Relaxed structures: amorphous Co62Nb16B15Zr7

A learned potential made each cell by melting and quenching, and DFT then relaxed it at 0 K.

A cell of the glass, with its volume free (B15Co61Nb16Zr7), relaxed in r2SCAN:
99
Lattice="10.5482 0 0 0 10.5482 0 0 0 10.5482" pbc="T T T"
Co 6.779 8.858 0.267
Nb 7.081 2.005 0.448
Co 0.961 10.387 0.506
Zr 2.205 6.045 0.573
Co 2.743 1.323 0.702
Co 4.634 7.347 0.731
Co 8.706 7.575 1.035
Co 9.398 1.097 1.135
Co 6.5 4.348 1.158
B 7.833 10.207 1.306
Zr 0.528 3.376 1.435
Co 0.735 8.187 1.414
B 6.44 7.369 1.673
Co 10.266 5.827 1.845
Co 4.872 1.367 1.909
Co 8.557 3.393 2.082
Co 3.081 3.207 2.154
Nb 4.685 5.396 2.281
Nb 5.227 9.595 2.262
Co 2.769 10.025 2.284
Co 9.674 9.729 2.402
Co 1.038 1.042 2.497
Co 3.098 7.776 2.453
Co 7.433 0.844 2.815
Co 7.556 8.701 2.766
Nb 7.77 5.774 2.893
B 1.177 6.91 2.998
Co 1.883 5.05 3.117
Nb 6.02 3.022 3.239
Co 9.657 7.514 3.443
Co 5.514 7.375 3.547
Nb 9.562 1.768 3.737
Co 10.057 4.702 3.897
Nb 1.183 9.125 3.973
Zr 3.369 1.234 4.094
Co 1.367 2.813 4.091
Co 3.767 4.052 4.318
B 6.274 9.064 4.298
Co 5.823 0.454 4.509
Co 8.011 3.711 4.649
Nb 3.174 6.596 4.64
Co 3.948 9.152 4.772
Co 8.265 9.993 4.805
B 7.238 1.833 4.938
Co 0.732 6.55 5.03
Co 7.595 7.536 4.998
Nb 5.975 5.404 5.105
Co 9.818 8.379 5.645
B 0.325 1.989 5.676
Co 8.979 5.809 5.812
Co 0.399 0.019 5.862
Co 5.465 2.903 5.869
B 3.392 2.98 5.906
Co 8.89 1.477 6.027
B 2.488 10.261 5.976
Zr 1.161 4.262 6.208
Co 1.955 8.33 6.257
Co 4.316 0.865 6.522
Co 2.034 1.662 6.649
Co 3.963 4.968 6.601
Nb 6.159 8.979 6.561
Co 6.757 0.841 6.705
B 2.342 6.334 6.861
Co 4.214 7.275 6.903
B 8.428 7.509 6.972
Zr 8.039 3.684 7.222
Co 3.658 9.409 7.475
Nb 9.018 9.885 7.522
Co 10.316 2.095 7.631
B 5.433 4.022 7.733
Nb 6.466 6.211 7.733
Nb 0.184 7.167 7.656
Co 3.567 3.124 7.887
B 8.781 6.019 8.029
Nb 1.301 10.095 8.214
B 5.046 10.523 8.263
Co 5.671 1.99 8.401
Co 10.334 4.651 8.519
Co 2.161 5.099 8.567
Co 2.595 7.522 8.642
Co 8.006 1.501 8.681
Co 6.833 10.071 8.804
Co 3.375 0.955 8.88
Co 5.303 8.187 8.947
Co 8.073 7.791 9.005
Nb 1.484 2.601 9.181
Co 4.403 5.735 9.199
Co 6.586 4.084 9.357
Co 10.075 0.714 9.479
B 1.129 8.301 9.841
Co 9.373 2.9 9.885
Co 9.838 8.987 10.04
Co 10.502 6.642 10.076
B 8.277 10.414 10.152
Co 5.265 0.379 10.372
Zr 4.295 3.306 10.436
Nb 8.629 5.122 10.433
Co 6.515 6.398 10.398
Zr 3.3 9.268 10.394

A cell of the glass, with its volume free (B15Co63Nb16Zr7), relaxed in r2SCAN:
101
Lattice="10.61 0 0 0 10.61 0 0 0 10.61" pbc="T T T"
B 3.763 9.194 0.034
Co 1.758 0.051 0.349
Co 6.156 9.278 0.321
Co 4.361 2.918 0.781
B 8.909 0.297 0.869
Co 10.602 1.324 0.929
Co 3.986 0.552 0.965
Zr 6.425 1.107 1.004
Co 8.461 8.798 1.041
Co 2.521 4.538 1.153
Zr 10.442 3.872 1.263
Zr 0.125 6.903 1.286
Nb 5.033 5.342 1.352
Co 6.978 3.681 1.486
Co 4.779 8.098 1.569
Co 2.267 2.026 1.804
Co 2.827 6.798 1.822
Co 0.168 9.422 1.79
Co 8.576 2.038 2.09
Nb 7.841 6.145 2.088
Nb 2.642 9.397 2.259
B 1.055 0.557 2.483
B 1.569 5.501 2.836
Co 9.064 10.513 2.841
Zr 6.871 9.059 3.082
Nb 4.621 2.922 3.228
Co 0.08 2.112 3.306
Co 9.353 7.997 3.262
Co 4.811 0.103 3.444
Co 1.812 3.56 3.488
Co 8.155 3.872 3.515
B 6.287 4.821 3.468
Co 3.491 5.145 3.478
B 4.411 8.399 3.523
Co 6.708 1.488 3.596
Co 5.422 6.71 3.552
Co 1.356 7.54 3.663
Nb 10.091 5.25 3.869
Co 2.568 1.166 3.991
Nb 0.456 10.02 4.526
Co 8.87 1.45 4.563
Co 3.057 9.351 4.641
B 9.397 3.289 5.066
Co 8.629 9.416 5.123
Zr 7.432 6.66 5.198
Co 10.339 7.246 5.236
Co 5.088 4.898 5.253
Co 1.551 5.203 5.3
Nb 3.409 6.982 5.27
Co 5.428 8.805 5.295
Co 3.099 3.515 5.533
B 4.388 10.567 5.463
Nb 7.016 3.395 5.571
Co 4.813 1.927 5.661
Nb 6.925 0.402 5.846
Nb 0.726 2.242 5.817
Co 2.524 0.434 6.247
B 9.513 0.432 6.188
Co 1.638 8.65 6.422
B 3.75 9.064 6.68
Co 5.284 6.905 6.843
Co 8.859 2.311 6.866
Zr 9.692 4.948 6.915
B 6.31 5.245 6.932
Co 7.027 8.816 7.041
Co 1.097 6.491 7.151
Nb 9.555 8.293 7.193
Co 3.389 5.319 7.278
Co 0.44 10.359 7.33
Co 4.777 0.124 7.42
Co 5.01 3.645 7.454
Co 1.537 3.908 7.645
Co 3.107 2.177 7.651
Co 6.551 1.958 7.839
Co 8.701 0.1 7.991
Co 3.042 7.529 8.04
Co 7.525 4.124 8.108
Co 7.552 6.563 8.119
Co 0.291 1.807 8.315
B 1.063 8.146 8.478
Nb 5.224 8.415 8.714
Nb 2.619 10.194 8.708
Co 5.523 5.634 8.922
Co 6.57 10.583 8.887
Co 10.09 6.92 9.204
Co 8.002 8.57 9.242
Co 4.644 1.754 9.313
Co 10.283 4.16 9.25
Co 3.758 4.211 9.483
Nb 1.737 5.74 9.504
Zr 8.657 2.137 9.719
Nb 10.338 9.759 9.794
B 4.771 10.429 9.815
Co 6.135 3.539 9.904
Nb 1.981 2.454 10.01
Co 8.289 5.116 10.19
B 8.004 10.314 10.198
Co 3.965 6.867 10.28
Co 1.857 8.255 10.375
B 8.601 7.115 10.536
Co 6.587 6.962 10.572

A cell of the glass, with its volume free (B15Co61Nb16Zr7), relaxed in r2SCAN:
99
Lattice="10.525 0 0 0 10.525 0 0 0 10.525" pbc="T T T"
Nb 5.2 5.566 0.046
Co 1.315 0.608 0.197
Co 9.61 1.863 0.192
Co 7.366 9.268 0.193
B 0.691 9.239 0.254
Nb 7.623 3.867 0.565
B 10.333 3.66 0.737
B 5.316 9.287 0.774
Co 7.482 1.21 1.035
Co 0.248 7.437 0.974
Co 9.508 10.119 1.146
Nb 3.235 2.419 1.172
Zr 3.046 7.84 1.217
Co 9.695 5.402 1.316
Co 4.97 0.586 1.418
B 3.349 5.068 1.524
Co 6.04 7.605 1.516
B 2.885 10.468 1.638
B 5.866 2.296 1.745
Co 5.118 4.068 1.941
B 0.606 9.002 2.09
Co 9.254 2.996 2.31
Co 1.17 3.672 2.308
Co 7.081 5.69 2.276
Co 6.873 9.755 2.432
Co 1.79 5.9 2.515
Nb 0.822 1.061 2.552
Zr 8.654 8.041 2.551
Co 4.53 6.302 2.8
Co 4.534 9.161 2.929
Co 7.038 3.282 3.063
Co 8.685 0.972 3.201
Co 3.439 0.848 3.29
Co 2.106 9.373 3.339
Co 0.597 7.485 3.639
Nb 3.45 4.137 3.729
B 5.782 4.892 3.662
Zr 9.502 5.282 3.708
Co 10.218 9.703 3.749
Nb 6.06 1.006 3.788
Co 10.397 2.981 4.336
Co 2.021 2.283 4.528
Nb 2.944 7.198 4.633
Zr 6.072 7.865 4.567
B 2.069 0.257 4.782
Co 1.366 4.818 4.796
Co 8.25 2.742 4.902
Co 7.3 5.099 4.897
Co 7.939 9.909 4.902
Co 5.649 3.22 5.156
Co 4.127 1.278 5.421
Co 4.819 5.549 5.376
Nb 9.135 7.934 5.509
Co 3.529 9.448 5.479
Nb 10.316 0.863 5.551
Co 1.067 9.165 5.697
Co 0.608 6.676 5.973
Co 5.683 10.219 6.135
Co 3.454 3.428 6.182
Co 1.024 3.147 6.484
Co 6.906 6.324 6.718
Co 2.249 1.104 6.769
Nb 7.645 1.135 6.768
Zr 9.431 4.555 6.765
Co 6.972 3.675 6.9
Co 4.688 7.57 7.037
Nb 2.448 5.36 7.133
Co 2.346 7.917 7.239
Co 9.516 9.744 7.238
B 0.243 8.134 7.497
Nb 4.928 2.179 7.662
Co 5.051 5.01 7.69
Co 9.001 6.986 7.752
Zr 7.096 8.775 7.805
Co 4.093 10.005 7.826
B 2.192 2.81 8.061
Nb 10.243 1.893 8.278
B 0.873 4.08 8.381
Co 0.511 6.243 8.44
Nb 1.464 10.041 8.416
B 5.866 6.646 8.516
Co 7.377 5.166 8.719
Co 7.689 2.544 8.897
B 3.4 8.452 8.918
B 6.004 3.798 9.014
Co 3.488 6.469 9.062
Co 3.162 1.487 9.246
Co 8.537 0.241 9.306
Co 3.508 3.926 9.25
Co 9.668 4.271 9.449
Nb 5.903 0.348 9.515
Co 9.737 8.768 9.463
Co 1.592 7.907 9.596
Co 5.235 8.177 9.629
Co 1.242 2.878 10.044
Zr 8.202 6.822 10.313
Co 3.468 9.911 10.319
Co 5.355 2.558 10.374
Nb 1.548 5.28 10.514

A cell of the glass, with its volume free (B15Co63Nb16Zr7), relaxed in r2SCAN:
101
Lattice="10.6118 0 0 0 10.6118 0 0 0 10.6118" pbc="T T T"
Co 7.722 4.735 0.019
Co 2.488 0.045 0.105
Nb 0.426 2.023 0.203
Co 6.144 2.87 0.209
Co 9.222 10.394 0.173
Co 8.641 2.444 0.641
B 0.626 10.277 0.786
Nb 2.913 2.414 1.096
Co 2.896 6.674 1.064
B 5.846 7.735 1.193
Nb 9.812 4.65 1.369
Zr 5.036 5.347 1.407
B 5.707 9.484 1.505
Co 0.682 6.633 1.62
Co 1.875 4.544 1.65
B 7.761 5.908 1.653
Nb 7.998 8.563 1.664
Nb 7.002 0.891 1.797
Co 4.262 0.122 1.935
Co 10.405 8.773 1.911
Nb 2.348 8.921 2.131
Co 7.107 3.844 2.151
Co 1.637 0.791 2.31
Nb 9.774 0.555 2.634
Co 0.261 2.826 2.633
Co 4.602 8.217 2.66
Nb 4.904 2.559 2.782
B 8.567 2.663 2.813
Co 9.233 6.78 2.867
Co 6.635 6.844 3.051
Nb 2.815 5.999 3.489
Co 6.793 9.39 3.484
Co 2.431 3.033 3.657
Co 0.419 5.044 3.844
Co 0.673 7.475 3.833
B 4.917 6.709 4.035
Co 9.274 9.059 4.044
Co 5.372 4.758 4.119
Nb 8.212 4.93 4.094
Co 0.921 9.782 4.055
Nb 3.2 0.343 4.2
Co 5.665 0.653 4.228
B 7.823 7.721 4.294
Co 6.89 2.699 4.359
Co 7.998 0.658 4.531
Co 9.542 2.713 4.569
Co 0.915 1.415 4.665
Co 2.921 8.345 4.736
B 0.985 3.434 5.318
Nb 5.383 8.64 5.315
Co 4.685 2.448 5.408
Co 9.394 6.997 5.412
Co 3.05 4.18 5.494
B 0.117 8.59 5.463
Co 6.751 6.444 5.589
Co 4.219 6.316 5.925
Co 7.769 9.092 5.904
Co 10.021 4.547 5.985
Nb 9.756 0.166 6.107
Zr 1.51 6.494 6.223
Co 4.258 0.085 6.338
Co 5.611 4.417 6.442
Co 1.674 9.71 6.369
B 8.412 5.618 6.464
Nb 2.308 1.786 6.703
Co 10.436 2.358 6.797
Zr 7.943 3.139 6.816
Nb 6.57 0.63 6.928
Co 3.55 8.403 7.147
Co 1.308 4.095 7.435
Co 10.157 8.405 7.373
Co 7.952 7.421 7.472
Co 3.585 4.587 7.749
Co 4.634 2.359 7.767
Co 5.587 6.754 7.836
Co 10.101 5.984 7.851
Co 5.693 9.299 7.939
B 3.39 6.647 8.033
Co 3.241 10.452 8.333
Co 7.927 5.318 8.412
Co 1.584 7.891 8.442
Co 8.341 9.722 8.43
B 0.643 2.531 8.586
Co 9.308 1.576 8.723
B 6.332 2.295 8.743
Co 5.974 4.34 8.792
Zr 0.589 10.427 8.799
B 6.933 8.147 8.933
Co 2.519 2.064 9.134
Co 9.746 3.922 9.192
B 7.782 3.084 9.414
Co 4.29 5.834 9.624
Co 7.381 0.946 9.717
Zr 1.599 5.346 9.687
Co 4.136 3.519 9.911
Nb 4.902 0.71 10.047
Zr 9.333 7.352 9.976
Zr 4.125 8.369 10.048
Co 6.591 6.734 10.267
Co 6.763 9.384 10.386
Co 1.224 8.346 10.594
